Relaxed structures from a DFT study of interstitial H near the interface of ZrO2/SiO2 on Si(001)

They can include metastable forms and reference structures, such as a clean host or a free molecule. Learned potentials proposed many of the starting structures, and made any amorphous part.

A periodic cell (H9O260Si244Zr66, charge -1), relaxed in HSE06:
579
Lattice="10.8885 10.8885 0 -10.8885 10.8885 0 1.0815 -0.3679 38.1182" pbc="T T T"
O -2.559 8.1 0.242
O -8.024 13.599 0.184
O 2.864 13.6 0.185
O -2.559 18.987 0.241
Si -1.418 9.254 0.287
Si -6.849 14.724 0.305
Si 4.04 14.725 0.306
Si -1.419 20.142 0.287
Si 1.603 1.712 0.435
Si 2.012 7.039 0.387
Si 1.603 12.602 0.438
Si 2.011 17.926 0.385
Si -3.679 6.96 0.518
Si -6.776 9.374 0.454
Si 4.113 9.376 0.455
Si -3.681 17.849 0.518
Si -1.704 3.559 0.643
Si -3.376 12.67 0.594
Si 7.513 12.67 0.592
Si -1.704 14.447 0.644
Si 0.252 8.133 1.567
Si -8.055 10.928 1.646
Si 2.834 10.929 1.647
Si 0.252 19.021 1.567
Si 3.031 5.446 1.734
Si -2.402 10.891 1.737
Si 8.486 10.891 1.736
Si -5.21 13.654 1.682
Si 5.679 13.654 1.681
Si 3.03 16.334 1.734
Si -2.574 5.371 1.824
Si -5.247 8.177 1.773
Si 5.641 8.178 1.774
Si -2.575 16.26 1.825
Si 0.109 2.744 1.875
Si 0.109 13.633 1.877
Si -1.095 6.779 3.017
Si -9.355 9.518 3.021
Si 1.534 9.518 3.021
Si -6.611 12.252 3.002
Si 4.278 12.253 3.002
Si -1.096 17.668 3.017
Si 1.566 4.142 3.087
Si -6.544 6.784 3.147
Si 4.344 6.784 3.147
Si -3.849 9.557 3.071
Si 7.04 9.557 3.071
Si 1.566 15.032 3.088
Si -1.1 1.276 3.212
Si -3.959 4.092 3.181
Si -1.1 12.165 3.214
Si -3.96 14.981 3.182
Si -2.477 8.149 4.392
Si -7.972 8.175 4.408
Si 2.917 8.174 4.408
Si -5.254 10.901 4.407
Si 5.635 10.901 4.407
Si -7.955 13.614 4.399
Si 2.934 13.614 4.399
Si -2.477 19.038 4.393
Si -2.534 2.692 4.457
Si 0.219 5.472 4.46
Si -10.629 10.82 4.516
Si 0.26 10.819 4.517
Si -2.535 13.581 4.46
Si 0.218 16.361 4.461
Si -5.243 5.451 4.557
Si -5.243 16.34 4.558
Si -1.15 4.075 5.793
Si 4.255 4.066 5.826
Si -3.827 6.819 5.823
Si 1.573 6.828 5.801
Si -6.599 9.528 5.783
Si -1.147 9.48 5.818
Si 4.291 9.527 5.782
Si -9.279 12.244 5.807
Si -3.903 12.236 5.803
Si 1.611 12.244 5.807
Si 6.988 12.236 5.802
Si -1.151 14.965 5.794
Si 4.256 14.954 5.826
Si -3.827 17.708 5.824
Si 1.572 17.718 5.801
Si -1.147 20.37 5.818
Si -2.521 10.869 7.136
Si 8.367 10.869 7.137
Si 0.217 2.712 7.154
Si -2.492 5.432 7.184
Si 2.913 5.456 7.16
Si 0.212 8.141 7.187
Si -5.222 8.175 7.158
Si 5.666 8.175 7.16
Si -7.934 10.891 7.181
Si 2.957 10.891 7.18
Si -5.248 13.602 7.164
Si 0.219 13.601 7.153
Si 5.643 13.601 7.161
Si -2.492 16.322 7.186
Si 2.914 16.345 7.158
Si 0.211 19.031 7.188
Si -1.169 1.346 8.498
Si -3.885 4.066 8.519
Si 1.563 4.098 8.514
Si -6.589 6.794 8.512
Si 4.299 6.794 8.513
Si -9.314 9.514 8.52
Si -3.857 9.53 8.525
Si 1.577 9.512 8.518
Si 7.032 9.529 8.527
Si -1.167 12.234 8.496
Si 4.322 12.25 8.545
Si -6.573 12.252 8.547
Si -3.885 14.955 8.52
Si 1.565 14.987 8.512
Si -1.14 6.788 8.558
Si -1.141 17.68 8.56
Si 0.175 10.852 9.847
Si 2.954 2.769 9.865
Si -5.236 5.43 9.884
Si 0.213 5.424 9.912
Si 5.652 5.43 9.886
Si -7.932 8.166 9.88
Si -2.518 8.157 9.9
Si 2.957 8.166 9.881
Si 8.369 8.158 9.907
Si -5.192 10.897 9.892
Si 5.699 10.895 9.896
Si 11.059 10.852 9.851
Si -2.535 13.58 9.876
Si 8.35 13.58 9.878
Si 2.962 13.658 9.858
Si 0.214 16.315 9.908
Si 1.559 1.364 11.099
Si 1.574 12.249 11.088
Si -1.205 4.069 11.223
Si -3.897 6.798 11.246
Si 1.591 6.805 11.241
Si -6.53 9.519 11.222
Si 4.362 9.514 11.225
Si -1.199 14.957 11.22
Si 1.591 17.693 11.239
Si 4.32 4.091 11.298
Si 6.992 6.793 11.251
Si -1.176 9.518 11.281
Si 9.709 9.523 11.29
Si -3.859 12.233 11.308
Si 7.03 12.232 11.314
Si 4.323 14.978 11.296
Si -7.92 10.96 12.425
Si 2.975 10.957 12.425
Si 0.19 13.527 12.444
Si 0.167 2.636 12.461
Si -2.552 5.444 12.608
Si 2.971 5.504 12.634
Si 0.225 8.156 12.601
Si -2.55 16.324 12.608
Si 2.972 16.393 12.63
Si 0.225 19.043 12.6
Si -5.202 8.166 12.657
Si 5.684 8.158 12.664
Si -2.552 10.83 12.709
Si 8.332 10.833 12.725
Si -5.204 13.607 12.685
Si 5.68 13.603 12.69
Si 1.527 4.032 13.723
Si 1.541 14.915 13.727
Si -9.218 9.588 13.765
Si 1.678 9.584 13.764
Si -6.61 12.195 13.948
Si -1.085 12.187 13.922
Si -1.156 6.803 13.955
Si 4.281 12.185 13.958
Si 9.779 12.195 13.963
Si -1.153 17.687 13.95
Si -6.631 6.911 14.076
Si 4.26 6.901 14.09
Si -3.871 14.984 14.073
Si 7.011 14.993 14.067
Si -3.876 9.466 14.169
Si 7.007 9.46 14.177
Si 2.618 2.514 15.085
Si 0.044 5.164 15.091
Si 2.624 13.395 15.099
Si 0.05 16.047 15.083
Si 0.564 0.169 15.184
Si -2.169 2.947 15.241
Si -7.597 8.776 15.239
Si -5.78 10.397 15.244
Si 0.566 11.054 15.175
Si -2.141 13.809 15.205
Si 3.283 8.762 15.251
Si 5.103 10.385 15.26
Si 5.862 5.749 15.368
Si -5.036 5.757 15.355
Si -2.642 7.836 15.495
Si 8.254 7.832 15.492
O 1.564 1.384 15.607
O 1.561 12.269 15.611
O -1.048 4.068 15.687
O -1.038 14.942 15.669
O 7.083 6.744 15.782
O -3.822 6.756 15.786
H 0.831 5.785 16.177
H 0.836 16.669 16.169
O 3.021 3.332 16.425
O 3.033 14.198 16.446
O -2.633 12.991 16.532
O 0.316 10.241 16.574
H -5.5 10.822 16.645
O 8.178 13.082 16.585
O 0.335 21.132 16.588
O -8.36 8.679 16.715
O 2.486 8.654 16.706
H 5.387 10.817 16.656
O 5.142 5.409 16.784
O 5.121 16.301 16.767
O -1.978 8.098 16.978
O -1.953 18.986 16.966
Si 1.29 9.372 17.561
Si 1.309 20.254 17.563
O -4.445 14.316 17.733
O 6.476 14.453 17.934
Si 2.576 3.382 17.981
O -0.835 5.946 18.035
Si -3.028 13.569 17.995
Si 2.567 14.276 17.996
O -0.847 16.81 18.003
O 1.075 4.019 18.131
Si 7.867 13.636 18.079
O 1.049 14.881 18.105
Si -5.544 15.438 18.133
Si -1.101 7.531 18.236
Si 5.308 15.543 18.176
Si -1.074 18.397 18.212
O 0.373 19.117 18.219
O 0.334 8.271 18.251
O -1.658 3.525 18.523
O -1.707 14.396 18.479
O 3.848 4.154 18.647
O -8.275 12.78 18.572
O 2.624 12.806 18.631
Si -0.38 4.532 18.699
O -8.933 10.261 18.742
O 1.967 10.281 18.707
O 3.815 15.099 18.657
Si -0.414 15.387 18.668
O -3.426 12.42 19.033
O 7.49 12.471 19.097
H 5.469 7.906 19.327
O -4.963 5.573 19.357
O -4.821 16.188 19.353
Si -8.853 11.659 19.563
Si 2.027 11.652 19.575
O -1.813 18.657 19.648
O -1.881 7.774 19.66
O 0.533 1.261 19.949
O 0.511 12.113 19.94
O -4.271 10.126 20.042
O 6.609 10.223 20.148
O -0.215 15.61 20.241
O -0.179 4.762 20.274
Si -3.384 11.468 20.327
Si 7.514 11.527 20.405
O -1.804 11.144 20.541
O 9.1 11.188 20.593
Si -4.519 5.225 20.88
O -7.969 11.524 20.901
O 2.872 11.486 20.927
Si -4.512 15.925 20.911
Zr 5.893 8.587 20.974
O -3.074 4.572 21.148
Si -0.523 11.902 21.14
Si -0.498 1.057 21.155
O -3.067 15.316 21.247
Si -1.685 8.024 21.261
Si -1.732 18.87 21.26
Zr -4.919 8.838 21.378
O -5.639 14.928 21.542
O 5.269 15.1 21.528
O 6.289 6.513 21.574
O -4.522 6.698 21.571
O -0.471 8.935 21.607
O -3.854 12.138 21.71
O 3.224 16.687 21.749
O 3.358 5.814 21.779
O 7.065 12.224 21.78
O -0.634 19.867 21.76
Zr -1.18 4.502 21.898
O -6.768 8.262 21.917
O 7.728 8.462 21.929
Zr -1.159 15.35 21.902
O -0.843 2.445 21.982
O -0.845 13.296 21.962
O -1.579 6.619 22.121
O 4.225 8.321 22.107
O -3.021 8.616 22.072
O -1.578 17.461 22.102
O 1.624 7.731 22.23
O 1.528 18.633 22.219
O 2.79 3.21 22.259
Si 3.888 4.377 22.308
O 2.865 14.067 22.254
Si 3.878 15.305 22.29
O 0.195 0.319 22.421
O 0.111 11.154 22.43
Si 2.996 18.12 22.448
Si 3.079 7.223 22.507
O -5.503 10.297 22.671
O 5.002 10.671 22.766
Zr 3.227 11.912 22.833
Zr -7.793 11.956 22.83
O 0.384 4.84 23.246
Zr 0.699 9.235 23.204
O 0.403 15.705 23.236
Zr 0.663 20.144 23.217
Zr -3.308 6.688 23.409
Zr 7.539 6.651 23.366
O -8.308 9.998 23.363
O 2.531 10.001 23.46
Zr -4.319 11.783 23.613
Zr 6.464 11.836 23.628
O -6.045 12.833 23.677
O 1.604 12.712 23.831
O 4.864 13.047 23.796
O 1.59 1.847 23.857
O -4.427 5.08 23.936
O 3.822 15.574 23.934
O 3.851 4.592 23.96
O -2.044 4.926 24.022
Zr -0.437 12.438 24.048
O -2.035 15.775 24.021
O -4.426 15.912 23.958
Zr -0.477 1.582 24.067
O -5.017 7.666 24.126
O -2.479 12.904 24.1
O 8.413 12.965 24.136
O 3.324 18.162 24.118
O 3.354 7.202 24.165
O 5.897 7.606 24.197
Zr -6.474 9.251 24.241
Zr 4.486 9.258 24.185
Zr 1.856 14.709 24.246
Zr 1.837 3.862 24.272
Zr -0.469 6.052 24.847
O 0.575 7.843 24.765
O 10.625 10.654 24.85
Zr -0.476 16.931 24.815
O 0.558 18.751 24.771
O -2.167 7.484 24.884
O 6.298 10.164 24.904
O -0.262 10.635 24.862
O -2.182 18.34 24.852
O -4.665 10.195 24.994
Zr 5.036 5.952 25.119
Zr -3.366 14.531 25.148
Zr 7.504 14.555 25.134
Zr 5.024 16.874 25.09
O -7.189 11.217 25.211
O 3.757 11.281 25.247
O 0.099 3.11 25.372
O 0.101 13.989 25.36
O 1.372 5.508 25.577
O -4.325 12.606 25.621
O 1.362 16.402 25.558
O 6.568 12.587 25.673
Zr -6.363 13.113 25.821
Zr 4.531 13.15 25.902
O 2.703 3.043 26.015
O 2.694 13.958 26.016
Zr 2.154 7.35 26.123
O -7.185 8.782 26.146
O 3.702 8.808 26.101
O -5.299 14.921 26.086
O 5.598 14.969 26.058
Zr 2.123 18.222 26.125
O -4.195 6.318 26.459
O 6.697 6.29 26.48
O -2.29 9.791 26.649
O 8.597 9.778 26.629
O 3.744 16.947 26.63
O -1.123 6.022 26.72
O 3.753 6.059 26.653
O -1.122 16.915 26.7
Zr 6.806 10.69 26.824
Zr -2.593 7.61 26.895
Zr 8.295 7.598 26.858
Zr -0.364 10.447 26.913
Zr 10.512 10.438 26.912
Zr -4.083 10.679 26.869
O 1.467 0.803 27.013
O -2.905 3.771 27.043
O 1.281 9.148 27.008
Zr -7.863 10.486 27.041
Zr 3.038 10.489 27.018
O 1.47 11.698 27.01
O 1.278 20.038 27.009
O -2.901 14.655 27.057
O -0.956 1.48 27.168
O -0.957 12.374 27.178
Zr 0.927 13.64 27.248
Zr 0.934 2.748 27.269
O -6.181 11.814 27.471
O 4.729 11.775 27.515
O -4.403 8.86 27.705
O 6.46 8.88 27.686
Zr -4.399 4.926 28.005
Zr -4.388 15.819 28.034
O -0.913 7.959 28.147
O -0.909 18.854 28.126
O 1.899 6.9 28.192
O 1.879 17.772 28.188
O -0.508 3.941 28.34
O 7.277 12.013 28.314
O -3.63 12.051 28.309
O -0.502 14.837 28.335
O 2.241 3.793 28.463
Zr -1.999 13.4 28.549
Zr 8.876 13.391 28.533
O 2.238 14.668 28.463
Zr 3.356 5.501 28.642
O 4.912 14.533 28.552
O -5.983 14.582 28.628
Zr 3.341 16.374 28.623
O -2.87 6.196 28.683
O -2.857 17.087 28.685
Zr -0.939 5.893 28.884
Zr -0.93 16.79 28.865
O -5.696 6.398 28.985
O 5.204 6.421 28.997
O -8.096 9.691 29.024
O 2.811 9.691 29.013
O -0.263 10.351 29.024
O 10.62 10.357 29.019
Zr 0.839 8.535 29.122
Zr 0.827 19.427 29.123
Zr -5.29 12.787 29.349
Zr 5.605 12.747 29.35
O 0.895 1.897 29.536
Zr -5.113 8.335 29.539
Zr 5.777 8.362 29.532
O 0.879 12.786 29.552
O -3.593 14.36 29.573
O 7.287 14.35 29.56
O -5.489 10.5 29.808
O 5.408 10.52 29.856
O -7.163 12.409 30.047
O 3.719 12.411 30.05
O 0.158 6.976 30.266
O 0.15 17.869 30.263
Zr 2.348 2.985 30.358
O -1.658 12.749 30.443
O 9.24 12.761 30.432
Zr 2.342 13.865 30.361
O 2.871 5.126 30.531
O 7.382 8.25 30.544
O 2.882 16.008 30.52
O -3.509 8.238 30.552
Zr -7.282 10.371 30.676
Zr 3.593 10.372 30.68
Zr 10.883 11.393 30.746
Zr -0.007 11.385 30.751
O -1.34 4.643 30.95
O 0.943 9.38 31.042
O -1.339 15.522 30.951
O 0.923 20.271 31.043
O -6.447 8.496 31.077
O 4.435 8.499 31.074
O -5.035 13.382 31.428
O 5.848 13.389 31.427
Zr -2.967 14.14 31.571
Zr 7.914 14.143 31.559
O 1.947 0.879 31.784
O 1.947 11.767 31.79
O 1.07 3.701 31.854
O 1.073 14.594 31.859
Si -3.175 8.435 32.118
Si 7.71 8.438 32.111
O 3.529 3.413 32.229
Si -0.298 4.508 32.162
O 3.526 14.302 32.232
Si -0.299 15.397 32.163
O -3.806 4.945 32.274
Zr 0.28 7.902 32.313
O -3.806 15.83 32.278
Zr 0.272 18.792 32.314
O 2.424 7.23 32.441
O -1.709 7.89 32.376
O 2.425 18.121 32.436
O -1.714 18.778 32.376
O -3.431 9.977 32.507
O 7.458 9.979 32.508
O -1.007 10.981 32.462
O 9.88 10.989 32.455
Zr 2.527 5.202 32.637
Zr 2.527 16.091 32.631
Si -6.055 13.499 32.693
Si 4.832 13.501 32.693
O 0.352 5.841 32.785
O -3.052 12.619 32.831
O 7.835 12.622 32.819
O 0.349 16.733 32.783
O 6.53 7.606 32.942
O -7.684 9.86 32.881
O 3.205 9.861 32.889
O -4.355 7.606 32.951
Zr 4.079 7.982 33.145
Si -2.472 11.15 33.113
Si 8.415 11.154 33.108
O -6.641 12.03 33.079
O 4.247 12.033 33.086
O 4.755 5.969 33.161
Zr -6.812 7.981 33.15
Si -8.148 11.384 33.165
Si 2.742 11.385 33.172
O 4.757 16.859 33.162
O -1.074 3.61 33.301
Si -4.488 5.96 33.29
Si 6.398 5.961 33.289
O -1.075 14.498 33.303
O -5.456 14.198 34.042
O 5.431 14.203 34.043
O 0.301 8.718 34.13
O 0.298 19.608 34.131
O 1.925 0.795 34.494
O 1.924 11.685 34.499
O 2.436 5.23 34.601
O 2.435 16.12 34.596
O -3.679 5.848 34.704
O -2.614 10.965 34.738
O 8.275 10.973 34.733
O -3.683 16.742 34.704
Si -0.877 3.446 34.947
Si -0.879 14.334 34.949
O 3.426 7.636 35.009
O 3.421 18.525 35.011
O 0.641 2.887 35.315
O 0.64 13.778 35.318
O 3.498 2.525 35.544
O -1.242 4.91 35.519
O -1.618 7.461 35.455
O -2.067 13.393 35.472
O 3.497 13.417 35.547
O 8.82 13.398 35.47
O -1.248 15.797 35.519
O -1.621 18.35 35.456
Si 1.97 1.942 35.644
Si 2.454 6.475 35.628
Si -0.127 8.139 35.563
Si 1.969 12.834 35.647
Si -5.767 13.675 35.565
Si 5.121 13.678 35.566
Si 2.45 17.361 35.626
Si -0.13 19.027 35.563
Si -2.392 6.059 35.68
O -4.668 12.463 35.712
O 6.22 12.467 35.712
Si -2.396 16.948 35.68
Si -3.057 12.136 35.755
Si 7.831 12.141 35.753
O 0.952 6.998 35.935
O 0.947 17.884 35.932
O -0.083 9.213 36.814
O -5.446 14.668 36.824
O 5.442 14.67 36.825
O -0.083 20.1 36.815
O 1.89 1.233 37.102
O 2.881 5.901 37.091
O 1.889 12.124 37.105
O 2.878 16.788 37.09
O -3.025 6 37.176
O -3.028 16.89 37.177
O -2.73 11.674 37.261
O 8.159 11.676 37.258
H -0.14 3.62 37.435
H -5.045 9.582 37.365
H 5.844 9.583 37.366
H -0.141 14.509 37.437
O -6.778 7.878 38.098
O 4.111 7.88 38.1
